Relaxed structures from a DFT study of atomic F adsorbed on bare wurtzite ZnO(10-10)

They can include metastable forms and reference structures, such as a clean host or a free molecule. Learned potentials proposed many of the starting structures, and made any amorphous part.

A slab (FO64Zn64, net moment 1 μB), relaxed in r2SCAN+rVV10 with the first 64 atoms held:
129
Lattice="12.9027 0 0 0 10.3924 0 0 0 26" pbc="T T F"
O 1.611 1.972 5
O 4.837 1.972 5
O 8.062 1.972 5
O 11.288 1.972 5
O 1.611 7.168 5
O 4.837 7.168 5
O 8.062 7.168 5
O 11.288 7.168 5
Zn 1.607 0.163 5.344
Zn 4.833 0.163 5.344
Zn 8.059 0.163 5.344
Zn 11.284 0.163 5.344
Zn 1.607 5.359 5.344
Zn 4.833 5.359 5.344
Zn 8.059 5.359 5.344
Zn 11.284 5.359 5.344
Zn 3.224 2.578 5.815
Zn 6.45 2.578 5.815
Zn 9.675 2.578 5.815
Zn 12.901 2.578 5.815
Zn 3.224 7.774 5.815
Zn 6.45 7.774 5.815
Zn 9.675 7.774 5.815
Zn 12.901 7.774 5.815
O 3.22 4.541 5.964
O 6.446 4.541 5.964
O 9.671 4.541 5.964
O 12.897 4.541 5.964
O 3.22 9.737 5.964
O 6.446 9.737 5.964
O 9.671 9.737 5.964
O 12.897 9.737 5.964
O 0.003 1.941 7.765
O 3.228 1.941 7.765
O 6.454 1.941 7.765
O 9.68 1.941 7.765
O 0.003 7.137 7.765
O 3.228 7.137 7.765
O 6.454 7.137 7.765
O 9.68 7.137 7.765
Zn -0.001 5.179 7.878
Zn 3.225 5.179 7.878
Zn 6.45 5.179 7.878
Zn 9.676 5.179 7.878
Zn -0.001 10.376 7.878
Zn 3.225 10.376 7.878
Zn 6.45 10.376 7.878
Zn 9.676 10.376 7.878
Zn 1.616 2.556 8.675
Zn 4.841 2.556 8.675
Zn 8.067 2.556 8.675
Zn 11.293 2.556 8.675
Zn 1.616 7.752 8.675
Zn 4.841 7.752 8.675
Zn 8.067 7.752 8.675
Zn 11.293 7.752 8.675
O 1.612 4.53 8.758
O 4.838 4.53 8.758
O 8.064 4.53 8.758
O 11.289 4.53 8.758
O 1.612 9.726 8.758
O 4.838 9.726 8.758
O 8.064 9.726 8.758
O 11.289 9.726 8.758
O 1.636 1.923 10.532
O 11.27 1.923 10.532
O 4.814 1.954 10.592
O 8.091 1.954 10.592
Zn 4.836 5.147 10.64
Zn 8.068 5.147 10.64
Zn 1.634 5.151 10.634
Zn 11.27 5.151 10.634
O 1.632 7.124 10.553
O 4.841 7.127 10.56
O 8.064 7.127 10.56
O 11.273 7.124 10.553
Zn 1.602 10.352 10.646
Zn 4.829 10.372 10.64
Zn 8.075 10.371 10.639
Zn 11.302 10.352 10.646
Zn 0.001 2.598 11.385
Zn 6.453 2.581 11.448
Zn 0.001 7.741 11.421
Zn 3.231 7.787 11.442
Zn 6.453 7.785 11.433
Zn 9.675 7.787 11.442
Zn 3.174 2.558 11.537
Zn 9.731 2.558 11.537
O 3.235 4.523 11.545
O 6.452 4.543 11.55
O 9.669 4.523 11.545
O 0.001 4.557 11.492
O 0.001 9.687 11.53
O 6.452 9.745 11.54
O 3.226 9.744 11.562
O 9.678 9.744 11.562
O 0.001 1.89 13.154
O 0.001 7.068 13.323
O 3.233 7.1 13.346
O 9.672 7.1 13.346
O 6.453 1.956 13.381
Zn 0.001 5.09 13.442
O 6.453 7.137 13.354
Zn 3.194 0.002 13.51
Zn 9.711 0.002 13.51
O 3.131 1.961 13.47
O 9.774 1.961 13.47
Zn 3.203 5.122 13.483
Zn 9.702 5.122 13.483
Zn 6.452 5.169 13.482
Zn 0.001 10.39 13.475
Zn 6.452 10.381 13.48
Zn 1.599 7.895 13.948
Zn 11.306 7.895 13.948
Zn 4.797 2.725 13.989
Zn 8.108 2.724 13.989
Zn 4.827 7.951 13.953
Zn 8.079 7.951 13.953
Zn 1.428 2.622 14.329
Zn 11.478 2.622 14.329
O 1.606 4.51 14.255
O 8.064 4.55 14.287
O 11.298 4.51 14.255
O 4.841 4.55 14.287
O 1.596 9.701 14.28
O 11.309 9.701 14.28
O 4.832 9.764 14.279
O 8.073 9.764 14.279
F 0.001 2.281 15.673

A slab (FO64Zn64, net moment 1 μB), relaxed in r2SCAN+rVV10 with the first 64 atoms held:
129
Lattice="12.9027 0 0 0 10.3924 0 0 0 26" pbc="T T F"
O 1.611 1.972 5
O 4.837 1.972 5
O 8.062 1.972 5
O 11.288 1.972 5
O 1.611 7.168 5
O 4.837 7.168 5
O 8.062 7.168 5
O 11.288 7.168 5
Zn 1.607 0.163 5.344
Zn 4.833 0.163 5.344
Zn 8.059 0.163 5.344
Zn 11.284 0.163 5.344
Zn 1.607 5.359 5.344
Zn 4.833 5.359 5.344
Zn 8.059 5.359 5.344
Zn 11.284 5.359 5.344
Zn 3.224 2.578 5.815
Zn 6.45 2.578 5.815
Zn 9.675 2.578 5.815
Zn 12.901 2.578 5.815
Zn 3.224 7.774 5.815
Zn 6.45 7.774 5.815
Zn 9.675 7.774 5.815
Zn 12.901 7.774 5.815
O 3.22 4.541 5.964
O 6.446 4.541 5.964
O 9.671 4.541 5.964
O 12.897 4.541 5.964
O 3.22 9.737 5.964
O 6.446 9.737 5.964
O 9.671 9.737 5.964
O 12.897 9.737 5.964
O 0.003 1.941 7.765
O 3.228 1.941 7.765
O 6.454 1.941 7.765
O 9.68 1.941 7.765
O 0.003 7.137 7.765
O 3.228 7.137 7.765
O 6.454 7.137 7.765
O 9.68 7.137 7.765
Zn -0.001 5.179 7.878
Zn 3.225 5.179 7.878
Zn 6.45 5.179 7.878
Zn 9.676 5.179 7.878
Zn -0.001 10.376 7.878
Zn 3.225 10.376 7.878
Zn 6.45 10.376 7.878
Zn 9.676 10.376 7.878
Zn 1.616 2.556 8.675
Zn 4.841 2.556 8.675
Zn 8.067 2.556 8.675
Zn 11.293 2.556 8.675
Zn 1.616 7.752 8.675
Zn 4.841 7.752 8.675
Zn 8.067 7.752 8.675
Zn 11.293 7.752 8.675
O 1.612 4.53 8.758
O 4.838 4.53 8.758
O 8.064 4.53 8.758
O 11.289 4.53 8.758
O 1.612 9.726 8.758
O 4.838 9.726 8.758
O 8.064 9.726 8.758
O 11.289 9.726 8.758
O 1.591 1.92 10.532
O 4.859 1.92 10.532
O 8.038 1.951 10.592
O 11.314 1.95 10.592
Zn 1.591 5.148 10.635
Zn 4.858 5.148 10.635
Zn 8.059 5.144 10.641
Zn 11.292 5.144 10.641
O 1.594 7.121 10.552
O 4.856 7.121 10.552
O 8.065 7.124 10.56
O 11.287 7.125 10.56
Zn 1.623 10.35 10.647
Zn 4.825 10.349 10.647
Zn 8.053 10.369 10.64
Zn 11.298 10.368 10.64
Zn 3.225 2.594 11.386
Zn 9.676 2.577 11.448
Zn 3.225 7.736 11.422
Zn 6.454 7.782 11.443
Zn 9.676 7.781 11.433
Zn 12.898 7.782 11.442
Zn 0.052 2.554 11.537
Zn 6.397 2.553 11.538
O 6.458 4.519 11.546
O 9.675 4.538 11.549
O 12.893 4.519 11.545
O 3.224 4.553 11.492
O 3.224 9.682 11.53
O 9.675 9.741 11.541
O 6.449 9.74 11.562
O 12.901 9.74 11.562
O 3.224 1.883 13.154
O 3.224 7.06 13.323
O 6.455 7.093 13.346
O 12.894 7.093 13.345
O 9.675 1.948 13.381
Zn 3.224 5.083 13.444
O 9.674 7.13 13.353
O 0.093 1.954 13.469
O 6.353 1.954 13.47
Zn 0.022 5.115 13.483
Zn 6.424 5.115 13.485
Zn 9.675 5.161 13.483
Zn 0.029 10.386 13.51
Zn 3.222 10.383 13.475
Zn 6.417 10.387 13.511
Zn 9.674 10.374 13.481
Zn 1.626 7.886 13.948
Zn 4.821 7.888 13.948
Zn 8.018 2.716 13.99
Zn 11.33 2.717 13.989
Zn 8.048 7.943 13.953
Zn 11.301 7.942 13.953
Zn 1.796 2.614 14.327
Zn 4.649 2.613 14.331
O 1.618 4.502 14.255
O 4.828 4.501 14.257
O 8.063 4.542 14.287
O 11.286 4.542 14.287
O 1.627 9.692 14.279
O 4.818 9.694 14.28
O 8.054 9.756 14.279
O 11.294 9.756 14.28
F 3.219 2.277 15.676
